Relaxed structures from a DFT study of the reaction H2O(g) → OH* + H* (dissociative adsorption) at two neighbouring top atoms (bare Si and bare Si) on otherwise H-covered Si(111)

They can include metastable forms and reference structures, such as a clean host or a free molecule. Learned potentials proposed many of the starting structures, and made any amorphous part.

A slab (H18OSi72), relaxed in r2SCAN+rVV10 with the first 27 atoms held:
91
Lattice="11.5311 0 0 -5.7655 9.9862 0 0 0 27.5" pbc="T T F"
H 0 0 6
H 3.844 0 6
H 7.687 0 6
H -1.922 3.329 6
H 1.922 3.329 6
H 5.765 3.329 6
H -3.844 6.657 6
H 0 6.657 6
H 3.844 6.657 6
Si 0 0 7.49
Si 3.844 0 7.49
Si 7.687 0 7.49
Si -1.922 3.329 7.49
Si 1.922 3.329 7.49
Si 5.765 3.329 7.49
Si -3.844 6.657 7.49
Si 0 6.657 7.49
Si 3.844 6.657 7.49
Si 0 2.219 8.275
Si 3.844 2.219 8.275
Si 7.687 2.219 8.275
Si -1.922 5.548 8.275
Si 1.922 5.548 8.275
Si 5.766 5.548 8.275
Si -3.844 8.877 8.275
Si 0 8.877 8.275
Si 3.844 8.877 8.275
Si 0 2.215 10.622
Si 3.844 2.218 10.627
Si 7.691 2.22 10.628
Si -1.925 5.549 10.618
Si 1.924 5.548 10.623
Si 5.771 5.556 10.625
Si -3.853 8.866 10.621
Si 0.001 8.876 10.626
Si 3.845 8.879 10.626
Si 1.921 1.094 11.396
Si 5.769 1.109 11.411
Si 9.614 1.109 11.42
Si -0.004 4.439 11.392
Si 3.854 4.445 11.401
Si 7.689 4.44 11.412
Si -1.925 7.767 11.403
Si 1.927 7.767 11.412
Si 5.756 7.769 11.44
Si 1.915 1.078 13.74
Si -0.007 4.427 13.735
Si 5.771 1.108 13.764
Si 9.624 1.115 13.777
Si 3.859 4.441 13.75
Si 7.7 4.439 13.766
Si -1.935 7.77 13.754
Si 1.928 7.773 13.768
Si 5.752 7.785 13.812
Si 1.932 3.308 14.448
Si 5.778 3.33 14.541
Si -0.004 6.653 14.5
Si -1.918 9.985 14.549
Si 0.001 0.02 14.628
Si 7.698 0.006 14.554
Si -1.915 3.33 14.572
Si 3.828 6.645 14.59
Si 7.68 6.657 14.556
Si 1.857 3.207 16.761
Si -0.037 6.671 16.85
Si 7.709 0.013 16.907
Si -1.822 3.29 16.925
Si 5.786 3.319 16.89
Si -3.848 6.678 16.909
Si -1.921 9.983 16.906
Si 0.022 0.13 17.005
Si 3.852 6.667 16.979
Si 1.876 5.448 17.423
Si 3.833 2.238 17.611
Si -1.933 5.525 17.636
Si 0.02 8.883 17.647
Si 7.73 2.239 17.658
Si 5.785 5.527 17.678
Si -3.85 8.896 17.686
Si 3.87 8.918 17.701
Si 0.049 2.305 17.992
H 3.772 2.274 19.107
H -1.873 5.57 19.137
H 0.016 8.833 19.146
H 7.699 2.226 19.154
H 1.077 4.087 19.228
O 1.54 4.999 19.244
H 5.807 5.513 19.175
H -3.791 8.862 19.182
H 3.811 8.908 19.197
H 0.954 5.61 19.719
